Relaxed structures from a DFT study of these cases:
- an O vacancy with 2 Al in place of 2 Hf beside it near the interface of amorphous HfO2 on amorphous InGa3Zn2O8
- an O vacancy near the interface of amorphous HfO2 on amorphous InGa3Zn2O8

They can include metastable forms and reference structures, such as a clean host or a free molecule. Learned potentials proposed many of the starting structures, and made any amorphous part.

A periodic cell (Al2Ga30Hf38In10O159Zn20), relaxed in r2SCAN:
259
Lattice="11 0 0 0 11 0 0 0 25.96" pbc="T T T"
Ga 0.909 4.828 0.177
O 0.654 1.313 0.351
Ga 1.838 9.334 0.549
O 4.315 10.978 0.644
O 4.543 5.727 0.722
O 0.623 7.973 0.76
O 10.291 5.817 0.927
O 3.492 8.453 0.896
Zn 4.771 1.88 0.993
In 9.732 2.446 1.079
O 7.689 9.952 1.322
Zn 7.282 0.85 1.726
O 1.851 5.48 1.678
O 7.199 5.867 1.695
Zn 7.09 7.965 1.801
In 9.772 9.821 1.842
O 1.015 10.335 1.92
Ga 1.39 1.283 2.119
O 6.222 2.623 2.136
Zn 5.718 4.578 2.076
Ga 4.512 9.78 2.097
O 3.152 2.013 2.176
Ga 0.511 6.749 2.256
O 9.057 7.777 2.34
O 0.574 3.018 2.372
O 9.326 0.87 2.467
Ga 8.893 5.599 2.549
In 3.47 6.771 2.454
O 8.879 3.714 2.555
Zn 2.645 3.829 2.704
O 5.233 8.082 2.861
O 5.758 0.068 3.002
O 1.697 7.853 3.14
O 4.244 4.917 3.375
O 10.588 5.776 3.548
O 3.324 10.163 3.458
Zn 7.534 2.868 3.649
Zn 4.017 1.004 3.73
Ga 1.483 9.663 3.729
Ga 0.163 4.051 3.886
O 10.275 9.653 3.988
O 1.157 0.758 4.054
O 8.155 6.052 4.297
In 10.06 0.804 4.513
In 9.033 7.961 4.506
Ga 6.719 10.678 4.508
O 1.9 4.261 4.552
Ga 5.421 7.911 4.727
O 7.079 8.909 4.692
O 3.452 6.919 4.876
O 7.99 1.008 4.953
O 10.232 2.967 5.043
O 6.567 3.575 5.111
Ga 3.452 5.07 5.162
O 3.656 1.982 5.283
Ga 7.177 5.209 5.57
O 1.578 9.329 5.582
O 5.878 6.478 5.742
O 5.844 0.262 6.017
In 1.853 1.299 6.034
Ga 2.72 8.043 6.126
Zn 5.03 2.917 6.203
O 4.527 8.733 6.34
O 10.776 0.353 6.549
O 9.675 7.926 6.48
Zn 10.985 9.329 6.695
Ga 7.434 1.15 6.807
Ga 10.379 3.42 6.822
O 4.047 4.56 6.841
Ga 4.683 10.418 7.143
O 7.869 5.21 7.299
O 10.465 5.176 7.279
O 2.97 0.062 7.409
O 0.995 2.688 7.352
Zn 5.586 7.269 7.438
O 6.26 2.341 7.622
O 9.026 2.331 7.588
Ga 9.039 6.64 7.65
O 1.948 7.48 7.691
O 8.264 10.775 7.814
Ga 9.904 0.616 8.236
Zn 0.818 5.954 8.291
O 7.328 7.678 8.28
In 7.632 3.638 8.736
O 0.291 9.897 8.663
O 5.7 10.399 8.66
Ga 4.134 4.74 8.781
O 4.462 6.728 8.908
Ga 7.382 9.459 8.916
Ga 2.103 10.445 8.928
Zn 1.664 2.766 9.083
Zn 5.397 1.613 9.236
O 3.684 2.96 9.191
O 10.082 6.921 9.233
Ga 2.74 7.455 9.445
O 5.926 4.675 9.571
O 2.281 5.521 9.574
O 3.33 9.241 9.583
O 1.834 0.884 9.993
O 9.885 1.067 10.053
Ga 10.63 8.764 10.05
O 7.111 2.092 10.174
In 6.312 6.675 10.182
O 8.845 9.393 10.19
O 8.713 4.255 10.501
O 1.185 7.786 10.56
O 6.348 8.871 10.553
Ga 4.777 9.94 10.644
O 4.69 0.76 10.766
O 1.09 3.283 10.849
Ga 9.5 5.918 10.761
Ga 8.326 1.027 11.055
Zn 0.426 0.456 11.227
In 3.213 2.128 11.235
O 8.098 6.929 11.283
Ga 1.718 5.069 11.413
Zn 7.158 3.53 11.657
O 3.306 4.126 11.821
O 10.849 5.355 11.848
Ga 7.863 8.848 11.779
O 0.053 9.643 11.781
O 5.144 6.601 11.888
In 10.384 3.21 12.146
O 4.368 9.372 12.341
O 7.633 10.799 12.255
O 8.448 2.247 12.548
Ga 0.912 7.96 12.524
Ga 4.667 5.028 12.559
O 2.177 6.532 12.66
O 0.013 1.289 12.886
O 2.846 1.082 12.966
O 5.922 3.8 13.06
Zn 5.542 8.061 13.12
O 10.287 7.917 13.47
O 7.428 8.28 13.487
Zn 3.294 10.256 13.536
Zn 10.139 9.874 13.613
O 0.704 3.5 13.877
Hf 7.366 0.905 14.069
O 1.957 8.732 14.095
Hf 1.479 1.6 14.294
O 4.043 5.276 14.335
Zn 8.782 7.066 14.342
Hf 2.958 6.953 14.556
O 9.412 5.094 14.697
O 8.779 10.773 14.795
O 5.653 1.843 14.91
O 4.758 7.914 14.901
Al 0.107 4.689 14.968
O 0.316 10.765 14.994
Hf 5.055 3.751 15.18
O 1.259 5.984 15.228
O 6.11 10.461 15.162
O 8.463 2.315 15.288
O 2.926 10.921 15.393
O 3.044 2.836 15.493
O 6.748 4.876 15.612
Al 8.315 4.075 15.655
Hf 9.847 0.93 16.115
O 7.991 7.644 16.139
Hf 1.424 9.497 16.126
O 0.627 1.889 16.155
Hf 6.191 8.66 16.18
Hf 4.713 0.519 16.255
O 2.604 7.663 16.586
O 10.895 8.047 16.71
O 0.177 4.299 16.758
Hf 1.992 2.978 17.238
O 5.106 3.882 17.182
Hf 0.947 6.369 17.217
O 4.744 9.698 17.346
O 8.492 4.362 17.397
O 5.458 7.18 17.521
O 10.017 10.417 17.499
O 6.031 1.122 17.684
Hf 6.761 5.583 17.735
Hf 9.04 8.44 17.745
O 3.5 1.69 17.888
O 9.492 1.895 17.886
O 7.353 9.58 17.893
O 2.101 10.069 17.878
O 2.279 4.86 18.069
Hf 3.702 8.106 18.36
Hf 10.053 3.738 18.643
O 8.162 6.798 18.693
O 1.031 1.825 18.757
Hf 5.29 2.757 18.849
O 10.764 5.782 18.8
O 1.696 7.503 18.991
Hf 10.195 0.513 19.226
Hf 6.599 10.982 19.311
Hf 2.712 0.436 19.366
O 6.09 4.711 19.393
O 10.112 8.346 19.525
O 3.891 6.489 19.684
O 7.017 2.059 19.818
O 4.714 0.909 20.011
O 8.826 4.47 20.016
Hf 1.837 5.617 19.985
O 3.518 9.438 19.971
O 8.503 10.768 20.112
O 0.821 10.711 20.177
O 0.71 3.967 20.281
O 4.173 3.412 20.425
Hf 9.451 6.411 20.372
O 9.838 2.11 20.504
Hf 0.859 8.72 20.537
O 6.256 9.739 20.957
O 2.408 1.566 21.148
Hf 4.816 5.289 21.124
Hf 7.777 3.206 21.287
O 0.42 6.731 21.266
O 8.152 7.638 21.341
Hf 0.603 2.349 21.463
O 2.723 5.56 21.768
Hf 4.444 9.005 21.827
Hf 8.194 9.581 21.833
O 6.699 4.848 21.926
O 10.341 9.422 21.946
Hf 4.263 1.98 22.011
O 5.378 7.143 21.999
O 2.343 8.403 22.033
O 9.149 5.514 22.326
O 6.294 2.112 22.47
O 4.265 10.915 22.499
O 4.312 3.944 22.89
Hf 7.284 6.605 22.907
O 8.738 2.76 23.009
O 0.505 3.468 23.102
Hf 1.696 6.754 23.076
O 0.469 0.921 23.195
O 7.299 8.649 23.501
O 8.744 10.724 23.496
Hf 10.738 10.15 23.763
Hf 9.672 4.377 23.897
O 3.21 1.677 24.004
O 0.392 8.188 23.95
O 4.315 8.879 23.989
Hf 7.131 2.169 24.401
O 3.156 6.345 24.393
O 0.366 5.77 24.486
O 5.855 5.931 24.456
Hf 3.958 10.82 24.538
O 6.1 0.264 24.647
Hf 1.298 2.162 24.633
O 8.597 6.415 24.623
Hf 4.187 4.455 24.77
O 1.939 10.262 24.935
O 8.065 3.871 25.117
Hf 7.538 9.94 25.15
O 5.443 2.967 25.392
O 2.369 3.805 25.446
Hf 10.243 7.334 25.376
Hf 4.688 7.43 25.357
O 10.716 3.477 25.517
O 9.648 9.376 25.524
Zn 7.256 5.461 25.805
O 8.22 1.223 25.877
O 6.357 8.343 25.943

A periodic cell (Al2Ga30Hf38In10O159Zn20), relaxed in r2SCAN:
259
Lattice="11 0 0 0 11 0 0 0 25.96" pbc="T T T"
Ga 0.887 4.828 0.169
O 0.653 1.328 0.372
Ga 1.817 9.351 0.552
O 4.29 10.984 0.641
O 4.527 5.736 0.729
O 0.572 8.016 0.786
O 10.284 5.824 0.934
O 3.465 8.457 0.894
Zn 4.763 1.885 0.981
In 9.742 2.439 1.095
O 7.7 9.955 1.314
Zn 7.282 0.855 1.71
O 1.843 5.479 1.668
O 7.202 5.87 1.703
Zn 7.084 7.971 1.794
In 9.779 9.824 1.853
O 1.021 10.347 1.944
Ga 1.401 1.284 2.135
O 6.214 2.637 2.125
Zn 5.704 4.595 2.063
Ga 4.491 9.778 2.088
O 3.156 2.021 2.18
Ga 0.521 6.76 2.253
O 0.572 3.012 2.406
O 9.046 7.788 2.354
O 9.319 0.877 2.491
In 3.469 6.759 2.455
O 8.898 3.725 2.563
Ga 8.907 5.614 2.554
Zn 2.646 3.834 2.711
O 5.215 8.082 2.859
O 5.765 0.071 2.979
O 1.718 7.851 3.142
O 4.248 4.911 3.383
O 10.611 5.788 3.55
O 3.33 10.174 3.472
Zn 7.513 2.927 3.616
Zn 4.043 1.012 3.719
Ga 1.496 9.652 3.761
Ga 0.179 4.068 3.91
O 10.289 9.674 4.012
O 1.171 0.765 4.074
O 8.202 6.05 4.318
In 10.076 0.858 4.534
In 9.032 7.977 4.511
Ga 6.73 10.668 4.476
O 1.924 4.239 4.575
Ga 5.392 7.895 4.722
O 7.063 8.899 4.689
O 3.453 6.885 4.912
O 8.01 0.973 4.993
O 10.286 3.032 5.138
O 6.627 3.6 5.124
Ga 3.484 5.035 5.192
O 3.715 2.001 5.275
Ga 7.242 5.225 5.616
O 1.578 9.266 5.615
O 5.906 6.468 5.724
O 5.826 0.243 5.985
In 1.893 1.353 6.009
Zn 5.114 2.901 6.2
Ga 2.695 7.961 6.19
O 4.52 8.716 6.343
O 9.67 7.99 6.478
O 10.826 0.428 6.564
Zn 10.946 9.412 6.66
Ga 7.386 1.057 6.804
Ga 10.53 3.558 6.905
O 4.104 4.498 6.866
Ga 4.67 10.395 7.13
O 2.964 0.059 7.387
O 1.147 2.756 7.37
O 7.917 5.282 7.364
O 10.552 5.301 7.432
Zn 5.719 7.344 7.39
O 6.385 2.365 7.613
Ga 9.126 6.714 7.696
O 9.25 2.485 7.769
O 1.989 7.379 7.774
O 8.354 10.859 7.858
Ga 9.976 0.752 8.267
O 7.389 7.782 8.302
O 5.777 10.519 8.592
O 0.262 9.978 8.68
In 7.747 3.652 8.784
Ga 4.267 4.704 8.784
Zn 0.756 5.944 8.773
O 4.643 6.708 8.825
Ga 7.383 9.538 8.942
Ga 2.132 10.288 8.865
Zn 1.92 2.599 9.039
Zn 5.542 1.537 9.253
O 3.891 2.871 9.28
O 10.001 7.199 9.326
Ga 2.926 7.38 9.418
O 3.51 9.188 9.424
O 6.035 4.625 9.637
O 2.67 5.443 9.72
O 2.054 0.653 10.049
Ga 10.57 8.863 10.046
O 7.267 2.005 10.137
O 10.003 1.148 10.176
In 6.361 6.665 10.164
O 8.757 9.679 10.297
O 1.338 7.972 10.46
O 0.183 5.193 10.562
O 6.282 8.869 10.573
Ga 4.718 9.893 10.716
O 1.35 2.978 10.835
O 8.74 4.326 10.775
O 4.929 0.691 10.905
Ga 9.646 6.098 11.013
Ga 8.314 0.76 11.051
Zn 0.628 0.402 11.265
In 3.389 1.971 11.262
O 8.096 7.029 11.27
Ga 1.822 4.852 11.408
In 10.305 3.016 11.54
Zn 7.184 3.402 11.694
O 5.086 6.55 11.818
Ga 7.73 8.834 11.869
O 10.961 9.549 11.889
O 3.223 3.836 12.276
Ga 1.08 7.881 12.331
O 4.096 9.3 12.333
O 7.519 10.679 12.367
O 8.407 2.042 12.526
Ga 4.618 5.001 12.556
O 2.24 6.364 12.609
O 10.519 6.787 12.692
O 0.068 1.371 12.857
O 5.941 3.82 13.041
O 2.746 1.095 13.056
O 0.473 4.058 13.125
Zn 5.336 8.034 13.113
O 7.241 8.123 13.536
Zn 10.345 10.528 13.472
Zn 3.134 10.262 13.622
Hf 1.619 2.487 13.893
Al 10.895 5.534 13.917
O 1.798 8.579 14.007
Hf 7.353 0.933 14.093
O 4.171 5.368 14.359
Zn 7.938 6.608 14.475
O 9.336 5.215 14.647
Hf 2.927 6.917 14.586
O 8.842 10.851 14.743
O 5.588 1.842 14.891
O 4.658 7.975 14.937
Hf 5.163 3.799 15.142
O 1.143 5.892 15.115
O 0.289 10.597 15.139
O 6.152 10.449 15.228
O 8.488 2.342 15.27
O 3.028 3.092 15.343
O 6.881 4.975 15.473
O 3.066 10.555 15.52
O 0.661 2.082 15.601
Al 8.448 4.074 15.685
Hf 9.972 0.967 16.033
Hf 1.387 9.376 16.16
Hf 4.708 0.491 16.259
O 7.819 7.52 16.251
Hf 6.126 8.671 16.281
O 2.539 7.516 16.572
O 10.822 7.892 16.678
O 0.139 4.139 16.996
Hf 1.891 2.988 17.101
O 5.301 3.92 17.119
Hf 0.84 6.157 17.146
O 8.46 4.362 17.424
O 10.018 10.369 17.443
O 5.37 7.159 17.544
O 6.059 1.14 17.648
O 4.795 9.743 17.559
O 3.518 1.723 17.739
Hf 6.781 5.624 17.746
Hf 9.063 8.402 17.729
O 9.522 1.848 17.82
O 7.372 9.558 17.864
O 2.078 9.917 17.926
O 2.314 4.836 17.997
Hf 3.613 8.068 18.377
O 1.056 1.66 18.46
Hf 10.034 3.671 18.7
O 8.161 6.799 18.74
Hf 5.286 2.763 18.8
O 10.741 5.753 18.854
O 1.64 7.44 18.967
Hf 10.135 0.42 19.17
Hf 6.52 10.927 19.236
Hf 2.67 0.432 19.263
O 6.073 4.734 19.397
O 10.109 8.379 19.505
O 3.833 6.472 19.693
O 6.957 2.055 19.807
O 4.647 0.89 19.929
Hf 1.803 5.572 19.947
O 3.376 9.392 20.016
O 8.813 4.474 20.091
O 8.43 10.755 20.073
O 0.745 3.847 20.198
O 0.785 10.732 20.153
O 9.863 2.071 20.405
O 4.17 3.402 20.395
Hf 9.44 6.422 20.396
Hf 0.905 8.721 20.486
O 6.19 9.721 20.924
O 2.362 1.565 21.063
Hf 4.777 5.286 21.123
Hf 7.683 3.225 21.267
O 0.41 6.729 21.25
O 8.109 7.651 21.337
Hf 0.556 2.284 21.474
O 2.671 5.53 21.75
Hf 4.398 9.003 21.826
Hf 8.145 9.591 21.803
O 6.658 4.86 21.947
O 10.306 9.425 21.917
Hf 4.214 1.971 21.968
O 5.328 7.14 21.998
O 2.3 8.398 22.07
O 9.128 5.581 22.375
O 6.236 2.109 22.47
O 4.234 10.922 22.483
O 8.713 2.764 22.947
O 4.269 3.935 22.87
Hf 7.251 6.628 22.917
O 0.471 3.453 23.084
Hf 1.656 6.738 23.057
O 0.445 0.908 23.195
O 7.235 8.669 23.484
O 8.705 10.726 23.475
Hf 10.696 10.128 23.73
Hf 9.653 4.362 23.87
O 0.359 8.179 23.947
O 3.17 1.68 23.971
O 4.286 8.892 23.99
Hf 7.104 2.17 24.383
O 3.128 6.341 24.384
O 0.332 5.763 24.485
O 5.819 5.935 24.46
Hf 3.936 10.832 24.528
Hf 1.274 2.156 24.634
O 6.082 0.272 24.655
Hf 4.161 4.458 24.745
O 8.539 6.484 24.659
O 1.924 10.277 24.939
O 8.024 3.897 25.053
Hf 7.517 9.933 25.138
O 5.418 2.968 25.377
O 2.344 3.802 25.433
Hf 10.217 7.336 25.378
Hf 4.653 7.436 25.351
O 10.685 3.477 25.513
O 9.621 9.382 25.501
Zn 7.236 5.472 25.806
O 8.209 1.259 25.878
O 6.319 8.357 25.951

A periodic cell (Al2Ga30Hf38In10O159Zn20), relaxed in r2SCAN:
259
Lattice="11 0 0 0 11 0 0 0 25.96" pbc="T T T"
O 6.318 8.354 0
Ga 0.899 4.839 0.17
O 0.657 1.323 0.368
Ga 1.83 9.354 0.547
O 4.527 5.739 0.736
O 4.292 10.987 0.661
O 0.55 8.051 0.812
O 10.296 5.833 0.931
O 3.468 8.453 0.905
Zn 4.781 1.888 0.978
In 9.757 2.441 1.089
O 7.71 9.946 1.315
Zn 7.3 0.844 1.708
O 1.845 5.499 1.673
O 7.2 5.861 1.695
Zn 7.094 7.964 1.785
In 9.799 9.802 1.823
O 1.054 10.359 1.941
Zn 5.706 4.583 2.045
Ga 1.416 1.288 2.121
O 6.224 2.632 2.136
Ga 4.51 9.775 2.091
O 3.17 2.025 2.181
Ga 0.518 6.769 2.258
O 0.597 3.022 2.384
In 3.476 6.767 2.449
O 9.046 7.774 2.355
O 9.352 0.856 2.47
Ga 8.907 5.62 2.53
O 8.919 3.728 2.563
Zn 2.639 3.84 2.695
O 5.237 8.08 2.862
O 5.782 0.065 2.978
O 1.718 7.853 3.154
O 4.246 4.911 3.38
O 3.358 10.16 3.488
Zn 7.543 2.895 3.612
O 10.601 5.795 3.555
Zn 4.053 1.011 3.708
Ga 1.513 9.662 3.735
Ga 0.161 4.064 3.88
O 10.305 9.645 3.992
O 1.181 0.76 4.068
O 8.178 6.057 4.296
In 10.088 0.803 4.5
In 9.055 7.962 4.507
Ga 6.75 10.67 4.473
O 1.899 4.252 4.568
Ga 5.435 7.906 4.715
O 7.094 8.903 4.708
O 8.026 0.988 4.943
O 3.453 6.903 4.896
O 10.25 2.972 5.049
O 6.615 3.567 5.114
Ga 3.456 5.056 5.158
O 3.683 1.976 5.273
Ga 7.199 5.214 5.553
O 1.603 9.331 5.599
O 5.884 6.466 5.729
O 5.862 0.278 5.97
In 1.881 1.3 6.018
Ga 2.733 8.032 6.133
Zn 5.065 2.908 6.163
O 4.545 8.724 6.335
O 9.705 7.932 6.491
O 10.804 0.359 6.566
Zn 10.996 9.352 6.689
Ga 7.464 1.143 6.769
Ga 10.423 3.426 6.819
O 4.07 4.536 6.84
Ga 4.706 10.421 7.086
O 1.038 2.689 7.342
O 7.892 5.233 7.287
O 10.491 5.177 7.315
O 3.002 0.068 7.412
Zn 5.627 7.278 7.417
O 6.296 2.34 7.588
O 9.071 2.342 7.591
Ga 9.075 6.647 7.654
O 1.98 7.48 7.721
O 8.303 10.798 7.811
Ga 9.932 0.65 8.243
Zn 0.871 5.936 8.293
O 7.355 7.688 8.274
O 5.745 10.423 8.585
In 7.652 3.645 8.681
O 0.338 9.895 8.692
Ga 4.2 4.718 8.753
O 4.493 6.709 8.881
Ga 7.399 9.473 8.876
Ga 2.155 10.416 8.921
Zn 1.742 2.721 9.055
Zn 5.507 1.484 9.168
O 3.734 2.949 9.203
O 10.13 6.931 9.263
Ga 2.788 7.45 9.462
O 5.96 4.669 9.595
O 2.314 5.539 9.619
O 3.398 9.232 9.603
O 1.92 0.848 10.023
Ga 10.646 8.744 10.038
O 9.944 1.071 10.086
O 7.165 2.074 10.112
In 6.282 6.7 10.192
O 8.872 9.411 10.153
O 8.738 4.246 10.431
O 6.365 8.907 10.533
O 1.26 7.883 10.611
O 1.038 3.308 10.736
Ga 9.453 5.924 10.749
Ga 4.786 9.909 10.736
O 4.834 0.725 10.769
Ga 8.335 1.017 11.037
Zn 0.512 0.434 11.242
In 3.37 2.066 11.196
O 8.07 6.951 11.239
Ga 1.738 4.957 11.392
Zn 7.142 3.538 11.56
Ga 7.895 8.908 11.738
O 3.302 4.019 11.92
O 10.719 5.292 11.897
O 5.048 6.662 11.874
O 10.95 9.595 11.881
In 10.332 3.133 11.988
O 7.724 10.818 12.281
O 4.427 9.414 12.441
O 8.438 2.273 12.51
Ga 1.013 8.037 12.534
Ga 4.656 5.05 12.553
O 1.947 6.302 12.746
O 2.832 1.091 12.935
O 0.059 1.31 12.907
O 5.977 3.864 12.985
Zn 5.64 8.082 13.175
O 7.556 8.322 13.431
O 10.593 7.298 13.521
Zn 10.268 10.467 13.485
O 0.739 3.838 13.565
Zn 3.308 10.294 13.65
Al 0.296 5.612 13.799
O 2.071 8.651 13.993
Hf 7.444 0.996 14.133
Hf 1.715 2.214 14.127
O 4.216 5.351 14.351
Zn 8.919 7.346 14.46
Hf 3.106 7.015 14.7
O 8.836 10.836 14.833
O 5.735 1.915 14.918
O 4.926 7.944 14.956
O 9.89 5.322 15.145
O 0.291 10.477 15.083
Hf 5.323 3.871 15.17
O 1.488 5.855 15.2
O 6.203 10.513 15.212
O 8.679 2.371 15.267
O 3.128 2.957 15.418
O 3.085 10.719 15.517
O 7.055 4.859 15.551
O 0.822 1.797 15.841
Al 8.68 4.114 15.78
Hf 10.033 0.895 16.113
O 8.034 7.695 16.147
Hf 4.767 0.545 16.272
Hf 6.275 8.733 16.314
Hf 1.406 9.385 16.269
O 2.758 7.774 16.557
O 10.88 7.819 16.682
Hf 0.363 5.793 16.826
O 0.018 3.787 17.027
Hf 1.963 2.923 17.2
O 5.273 4 17.163
O 8.53 4.316 17.539
O 10.302 10.297 17.483
O 5.542 7.22 17.568
O 4.916 9.812 17.556
O 6.13 1.203 17.664
O 3.586 1.743 17.834
O 2.115 4.882 17.831
Hf 6.835 5.577 17.759
Hf 9.173 8.422 17.759
O 9.504 1.689 17.921
O 7.524 9.64 17.879
O 2.206 10.014 17.95
Hf 3.695 8.123 18.377
O 1.121 1.666 18.621
O 8.24 6.801 18.691
Hf 5.355 2.783 18.823
Hf 10.054 3.529 18.82
O 10.767 5.735 18.825
O 1.745 7.612 19.104
Hf 10.228 0.33 19.263
Hf 2.764 0.433 19.339
Hf 6.599 10.976 19.256
O 6.178 4.711 19.429
O 3.865 6.365 19.528
O 10.138 8.413 19.562
O 7.03 2.072 19.848
Hf 1.795 5.658 19.772
O 4.742 0.923 19.98
O 3.552 9.431 20.037
O 8.486 10.765 20.126
O 0.781 3.882 20.203
O 8.876 4.455 20.168
O 0.903 10.707 20.239
O 9.962 2.015 20.448
O 4.226 3.409 20.402
Hf 9.47 6.421 20.395
Hf 0.932 8.716 20.58
O 6.254 9.758 20.939
O 2.438 1.575 21.13
Hf 4.737 5.316 21.095
Hf 7.657 3.283 21.315
O 0.391 6.729 21.267
O 8.131 7.651 21.337
Hf 0.646 2.33 21.477
O 2.675 5.58 21.636
Hf 4.47 9.044 21.842
Hf 8.173 9.598 21.828
Hf 4.263 1.998 21.998
O 6.617 4.886 21.976
O 5.332 7.16 21.956
O 10.31 9.456 21.961
O 2.36 8.396 22.095
O 9.108 5.591 22.404
O 6.262 2.139 22.522
O 4.293 10.955 22.523
O 4.232 3.959 22.871
Hf 7.253 6.638 22.912
O 8.732 2.78 22.958
Hf 1.683 6.719 23.02
O 0.51 3.48 23.1
O 0.467 0.931 23.212
O 7.209 8.684 23.48
O 8.709 10.738 23.511
Hf 10.72 10.154 23.761
Hf 9.683 4.362 23.866
O 0.395 8.191 23.945
O 3.202 1.7 24.02
O 4.304 8.907 24.015
Hf 7.138 2.186 24.413
O 3.147 6.331 24.363
O 0.353 5.773 24.484
O 5.823 5.947 24.46
Hf 3.955 10.845 24.549
Hf 1.296 2.167 24.645
O 6.103 0.289 24.704
O 8.537 6.546 24.672
Hf 4.17 4.46 24.75
O 1.935 10.287 24.943
O 8.057 3.92 25.067
Hf 7.522 9.925 25.139
Hf 4.656 7.438 25.347
O 5.448 2.991 25.395
Hf 10.242 7.342 25.36
O 10.707 3.484 25.519
O 2.361 3.814 25.462
O 9.636 9.39 25.51
Zn 7.25 5.498 25.791
O 8.239 1.279 25.904
